Relaxed surfaces of Sr4SiHf3B8O24 (R-3)

Miller indices refer to the conventional cell with roughly a = 9.9 Å, c = 16.4 Å. A slab's termination, or an adsorbate's site, needn't be the most stable one. Unless it was free, the lattice is the bulk crystal's, which may come from another functional.

A (01-12) slab (16 B, 6 Hf, 48 O, 2 Si and 8 Sr atoms), relaxed in r2SCAN with the first 36 atoms held:
80
Lattice="7.924 0 0 0 9.8909 0 0 0 26.5418" pbc="T T F"
O 0.293 5.845 11.038
O 0.375 0.902 11.126
B 5.142 4.94 11.384
B 5.154 0 11.579
O 0.837 3.609 11.561
O 5.329 6.273 11.647
Sr 3.086 2.473 11.669
Hf 7.048 2.473 11.669
Sr 3.086 7.418 11.669
Hf 7.048 7.418 11.669
O 0.844 8.563 11.69
O 5.336 1.336 11.776
B 1.019 4.945 11.758
B 1.031 0.005 11.953
O 5.798 4.043 12.211
O 5.88 8.991 12.299
O 1.96 5.382 12.642
O 1.923 0.453 12.903
O 7.399 1.96 13.639
O 7.346 7.088 13.7
O 3.29 3.287 14.043
O 3.165 8.443 14.098
B 0.463 2.351 14.506
O 3.874 6.186 14.492
B 0.456 7.546 14.5
Si 2.211 0 14.638
Sr 6.173 0 14.638
O 3.73 0.995 14.642
Hf 2.211 4.945 14.638
Sr 6.173 4.945 14.638
O 0.692 8.896 14.634
B 3.966 2.345 14.776
O 0.548 3.705 14.783
B 3.959 7.54 14.77
O 1.257 1.448 15.178
O 1.132 6.604 15.233
O 1.069 6.854 7.808
O 0.921 2.501 7.981
O 5.078 8.382 8.051
O 4.95 3.689 8.188
O 5.521 1.315 8.357
B 2.123 7.296 8.449
B 2.133 2.762 8.478
Sr 0.016 4.866 8.543
O 2.562 4.11 8.562
O 2.318 8.715 8.638
Sr 0.083 0.221 8.679
B 5.637 2.645 8.747
O 5.43 6.031 8.655
Hf 3.967 0.001 8.77
B 5.685 7.403 8.79
Si 4.014 4.993 8.9
O 2.876 1.722 9.079
O 3.08 6.474 9.132
O 6.579 2.895 9.734
O 6.651 7.831 9.691
O 4.173 4.517 10.521
O 4.173 9.484 10.699
O 5.064 2.741 15.53
O 4.962 7.942 15.641
O 2.49 9.4 16.286
O 2.739 4.448 16.546
O 6.289 5.73 17.083
O 6.339 0.715 17.317
B 3.281 9.795 17.335
Hf 5.202 2.38 17.476
Hf 5.159 7.394 17.535
O 3.516 1.224 17.612
Sr 1.292 2.496 17.618
O 6.877 3.497 17.671
B 3.485 4.796 17.656
B 7.219 4.867 17.72
Sr 1.363 7.493 17.752
O 3.622 6.125 17.978
O 6.835 8.386 18.038
B 7.252 9.735 17.955
O 3.792 8.789 18.12
O 0.452 5.254 18.226
O 0.539 0.208 18.34
O 4.061 3.79 18.38

A (01-15) slab (32 B, 12 Hf, 96 O, 4 Si and 16 Sr atoms), relaxed in r2SCAN with the first 68 atoms held:
160
Lattice="9.8909 0 0 4.9454 15.2968 0 0 0 29.2432" pbc="T T F"
O 7.748 8.02 12.096
O 2.986 8.045 12.173
Sr 2.473 3.305 12.314
Sr 7.418 3.305 12.314
Si 4.945 10.954 12.314
Hf 9.891 10.954 12.314
O 6.905 13.863 12.456
O 12.033 13.888 12.533
O 5.845 6.125 12.818
O 10.793 6.014 12.867
O 13.842 12.355 12.9
B 7.296 12.616 12.872
B 12.491 12.624 12.868
O 3.609 5.42 13.089
O 8.65 12.43 13.094
B 4.945 5.176 13.2
O 8.563 5.364 13.205
O 6.393 11.623 13.182
O 11.549 11.717 13.281
B 9.896 5.089 13.375
O 5.382 3.965 13.649
O 4.492 10.015 13.801
O 10.344 3.898 13.904
Hf 2.473 6.957 13.853
Hf 7.418 6.957 13.853
Sr 4.945 14.605 13.853
Sr 9.891 14.605 13.853
O 9.455 9.948 14.057
B 4.94 8.824 14.33
O 3.287 2.196 14.424
O 8.443 2.29 14.523
O 6.273 8.549 14.5
B 9.891 8.737 14.505
O 6.186 1.483 14.611
O 11.227 8.493 14.616
B 2.345 1.289 14.837
B 7.54 1.297 14.834
O 0.995 1.558 14.805
O 4.043 7.899 14.838
O 8.991 7.788 14.888
O 2.803 0.025 15.172
O 7.931 0.05 15.249
Hf 4.945 2.959 15.391
Si 9.891 2.959 15.391
Sr 7.418 10.608 15.391
Sr 12.364 10.608 15.391
O 1.96 5.869 15.532
O 7.088 5.894 15.609
B 2.351 4.621 15.948
B 7.546 4.63 15.944
O 10.793 13.317 15.944
O 5.845 13.427 15.894
O 8.896 4.361 15.977
O 3.705 4.435 16.17
O 13.5 12.722 16.165
O 1.448 3.629 16.259
B 4.945 12.478 16.276
O 8.563 12.667 16.281
O 6.604 3.723 16.358
B 9.896 12.391 16.451
O 5.382 11.268 16.725
O 9.438 2.021 16.877
Sr 4.945 6.611 16.929
Sr 9.891 6.611 16.929
Hf 7.418 14.259 16.929
Hf 12.364 14.259 16.929
O 10.344 11.201 16.98
O 4.509 1.954 17.133
O 1.308 2.709 8.182
Sr 9.972 0.548 8.277
O 8.457 2.869 8.265
B 2.566 2.274 8.645
O 3.684 3.009 8.57
B 7.364 2.134 8.709
O 6.067 2.548 8.715
O 7.731 0.855 9.116
O 2.488 0.984 9.17
O 6.777 6.731 9.344
Hf 9.888 3.828 9.35
Si 5.001 3.578 9.558
O 2.553 6.81 9.622
Sr 7.447 11.544 9.645
B 7.248 5.563 9.708
O 5.968 13.908 9.661
O 4.1 5.024 9.838
O 8.683 5.352 9.799
B 2.777 5.508 9.78
O 8.552 13.613 9.85
O 10.835 14.086 9.801
O 6.474 4.446 10.143
O 1.693 4.661 10.111
B 9.862 13.213 10.065
O 13.614 13.547 10.115
B 4.977 13.108 10.261
O 10.015 11.944 10.518
Sr 4.9 7.316 10.701
Sr 10.25 7.236 10.784
O 5.397 11.927 10.831
Hf 12.316 14.922 10.766
Hf 7.423 15.011 10.764
O 4.596 2.741 10.978
O 9.597 2.748 10.971
O 8.247 10.145 11.32
B 4.982 1.479 11.403
B 9.892 1.492 11.521
O 3.541 10.277 11.483
O 6.281 1.201 11.585
O 11.138 9.486 11.567
O 1.305 1.171 11.693
B 7.294 9.249 11.749
O 5.959 9.577 11.672
O 4.023 0.572 11.772
B 12.511 9.32 11.76
O 8.91 0.648 11.851
B 9.859 0.821 17.409
O 3.328 9.378 17.499
O 8.467 9.519 17.493
O 1.303 0.535 17.551
B 4.909 0.782 17.649
O 6.213 8.758 17.564
O 6.211 0.412 17.827
B 12.21 8.543 17.817
B 7.541 8.567 17.827
O 10.884 8.853 17.79
O 13.848 15.258 17.874
O 2.651 7.207 18.146
O 8.894 15.192 18.057
O 7.905 7.309 18.292
Sr 2.338 2.667 18.432
Si 9.839 10.192 18.433
Sr 7.516 2.546 18.523
Hf 5.043 10.207 18.496
O 11.938 13.062 18.622
O 7.315 13.233 18.736
O 5.748 5.418 18.967
O 8.892 11.56 19.002
B 7.551 11.911 19.009
B 12.254 11.805 19.06
O 10.618 5.23 19.266
B 4.931 4.347 19.394
O 11.246 10.899 19.364
O 6.587 11.045 19.358
O 13.516 11.415 19.416
O 3.546 4.692 19.491
O 10.049 2.921 19.581
O 5.357 3.116 19.611
B 9.705 4.197 19.597
Sr 9.795 13.652 19.565
O 8.376 4.589 19.792
Hf 2.341 6.254 19.85
O 9.411 9.279 19.832
Hf 7.372 6.323 19.947
O 4.768 8.891 20.081
B 9.715 8.114 20.457
O 11.051 7.762 20.626
B 4.847 7.696 20.799
O 8.777 7.284 20.963
Sr 12.523 9.584 20.995
O 6.001 7.117 21.155
O 3.611 7.188 21.157

A (0001) slab (16 B, 6 Hf, 48 O, 2 Si and 8 Sr atoms), relaxed in r2SCAN with the first 36 atoms held:
80
Lattice="9.8909 0 0 -4.9454 8.5658 0 0 0 26.3873" pbc="T T F"
O 4.492 1.445 11.497
O 6.393 3.168 11.497
O 3.951 3.953 11.497
B 4.94 0.144 11.564
O 1.658 3.22 11.623
B 2.6 4.216 11.564
B 7.296 4.206 11.564
O -2.986 5.52 11.623
O 1.327 8.392 11.623
B 0 0 11.696
O -0.436 1.291 11.711
O -1.241 3.953 11.705
O 2.143 5.515 11.705
O 4.046 7.543 11.711
O -0.902 7.664 11.705
O -3.609 8.298 11.711
Sr 2.473 1.428 13.194
Sr 7.418 1.428 13.194
Sr 0 5.711 13.194
Sr 4.945 5.711 13.194
O 5.382 1.564 14.676
B 4.945 2.855 14.692
O 3.609 3.123 14.676
O 0.902 3.757 14.683
O 5.845 3.878 14.676
O -2.143 5.906 14.683
O 1.241 7.468 14.683
B 0.005 2.711 14.824
O -1.327 3.029 14.764
O 2.986 5.901 14.764
B -2.6 7.205 14.824
B 2.595 7.215 14.824
O -1.658 8.201 14.764
O 0.453 1.41 14.89
O -3.951 7.468 14.89
O 3.498 8.253 14.89
Sr 4.931 0.139 8.292
Sr -0.025 0.065 8.386
O 7.55 0.14 9.031
O -1.297 6.224 9.044
O 1.25 1.927 9.136
B -0.019 5.777 9.149
O 0.946 6.755 9.131
O 2.748 0.198 9.176
O 8.415 2.286 9.195
O 3.67 6.042 9.214
O 5.891 6.611 9.169
B 7.33 1.499 9.283
B 2.56 1.577 9.295
O 0.338 4.504 9.281
B 4.957 5.572 9.299
O 6.025 1.871 9.422
O 3.615 2.417 9.359
O 5.349 4.298 9.455
Si 4.958 2.923 10.435
Hf 0.004 2.952 10.43
Hf -2.469 7.077 10.439
Hf 2.465 7.061 10.441
Si -0.016 0.056 15.926
Hf 4.974 0.065 15.958
Hf 2.46 4.194 15.972
Hf 7.395 4.224 15.974
O 1.396 0.313 16.966
O 8.915 1.073 16.972
O 4.541 7.216 17.026
O 6.638 0.417 17.092
B 2.352 1.302 17.075
B 7.607 1.414 17.054
O 2.084 2.605 17.072
O 6.142 5.469 17.078
B 4.85 5.866 17.064
O 7.153 2.684 17.18
O 1.207 5.205 17.228
O 3.63 0.824 17.299
O -1.177 5.036 17.331
O 3.824 5.012 17.315
B -0.029 5.722 17.295
O -0.088 7.096 17.454
Sr 2.448 7.025 18.128
Sr -2.414 7.153 18.078

A (11-23) slab (24 B, 9 Hf, 72 O, 3 Si and 12 Sr atoms), relaxed in r2SCAN with the first 43 atoms held:
120
Lattice="7.924 0 0 -1.751 15.9807 0 0 0 26.2662" pbc="T T F"
B 6.636 1.956 11.215
B 5.441 10.142 11.376
B 2.215 2.051 11.468
O 5.259 8.828 11.689
O 1.979 0.747 11.845
O 3.249 2.773 12.04
O 6.382 10.875 12.034
O 2.296 9.472 12.131
O 7.43 1.367 12.174
Sr -0.416 7.813 12.211
Hf 3.546 7.813 12.211
O -0.337 14.258 12.248
Si -1.291 15.803 12.211
Sr 2.671 15.803 12.211
O 4.797 6.153 12.292
O 0.711 4.75 12.388
O 3.844 12.852 12.382
O 5.114 14.878 12.577
O 1.834 6.797 12.733
B 1.652 5.484 13.047
B 4.878 13.574 12.954
B 0.457 13.67 13.207
B 5.453 5.628 13.392
O 0.372 12.309 13.453
O 5.266 4.292 13.643
O 1.445 14.355 13.867
O 0.748 0.046 13.99
O 4.715 1.527 14.048
Hf 3.546 3.221 14.049
Sr 7.508 3.221 14.049
Sr 2.671 11.212 14.049
Hf 6.633 11.212 14.049
O 5.554 12.972 13.985
O 2.378 4.916 14.05
O 6.345 6.396 14.108
O -0.212 9.451 14.113
O 3.897 8.069 14.231
O 1.827 2.15 14.455
O 4.97 10.114 14.645
B 1.64 0.815 14.705
B 4.885 8.754 14.891
B 5.441 0.959 15.051
B 0.464 8.849 15.143
O 3.58 10.233 6.916
B 3.307 11.281 7.531
O 7.205 1.782 7.613
B 6.737 3.005 8.086
O 0.211 10.298 8.165
O 3.161 12.293 8.28
O 5.363 2.927 8.361
O 3.77 0.029 8.506
O -0.349 3.98 8.485
Sr 1.295 0.684 8.604
Hf 5.584 0.863 8.599
O 1.473 7.749 8.595
Sr 4.504 8.684 8.555
O 5.126 15.315 8.566
O 5.31 6.36 8.837
Si 0.359 8.94 8.916
O 0.451 14.282 8.877
O 6.858 8.108 8.995
B 1.656 14.764 9.136
B 6.464 6.774 9.335
B 2.151 6.908 9.493
O 1.978 5.563 9.62
B 5.607 14.748 9.73
Sr -0.331 12.173 9.865
O 5.402 13.429 9.996
O 2.549 14.269 10.095
Sr 4.511 4.523 10.234
O 3.129 7.52 10.228
Hf 0.405 4.404 10.3
O 7.208 6.137 10.303
O 4.728 10.697 10.308
O 1.559 2.624 10.378
Hf 3.614 12.513 10.355
O 5.705 1.172 10.527
O 0.64 9.325 10.524
O -1.577 15.601 10.501
O 1.907 11.361 10.74
O 6.664 3.299 11.033
B 1.656 10.082 11.116
O 0.241 7.548 15.504
O 3.511 15.661 15.468
O 2.327 0.23 15.742
O 6.406 1.736 15.708
O 1.549 9.526 15.7
O 5.713 8.148 15.758
Si 6.569 6.623 15.866
Hf 1.791 14.47 15.871
O -0.375 5.132 15.992
Sr 2.815 6.737 16.048
O 2.882 12.788 15.975
O 3.792 3.649 16.097
O -1 11.452 16.086
Sr 5.963 14.67 16.145
O 5.09 5.648 16.233
O 0.222 13.411 16.587
B 4.866 4.357 16.685
B -0.025 12.057 16.864
B 0.334 4.889 17.129
B 3.709 12.5 17.12
Sr 2.448 1.943 17.459
O 0.539 3.579 17.51
Hf 6.923 2.168 17.574
O 6.812 7.066 17.563
O 3.506 8.528 17.582
Sr 5.665 9.684 17.628
Hf 2.045 9.781 17.625
O 3.578 11.202 17.608
O 4.535 13.434 17.571
O 0.359 0.853 17.725
O 5.547 3.721 17.674
O 0.95 5.944 17.819
O 0.606 11.332 17.814
B 0.198 7.17 17.927
O 2.032 15.338 17.914
O 0.749 8.33 18.348
B 3.048 15.968 18.302
O 5.59 0.897 18.674
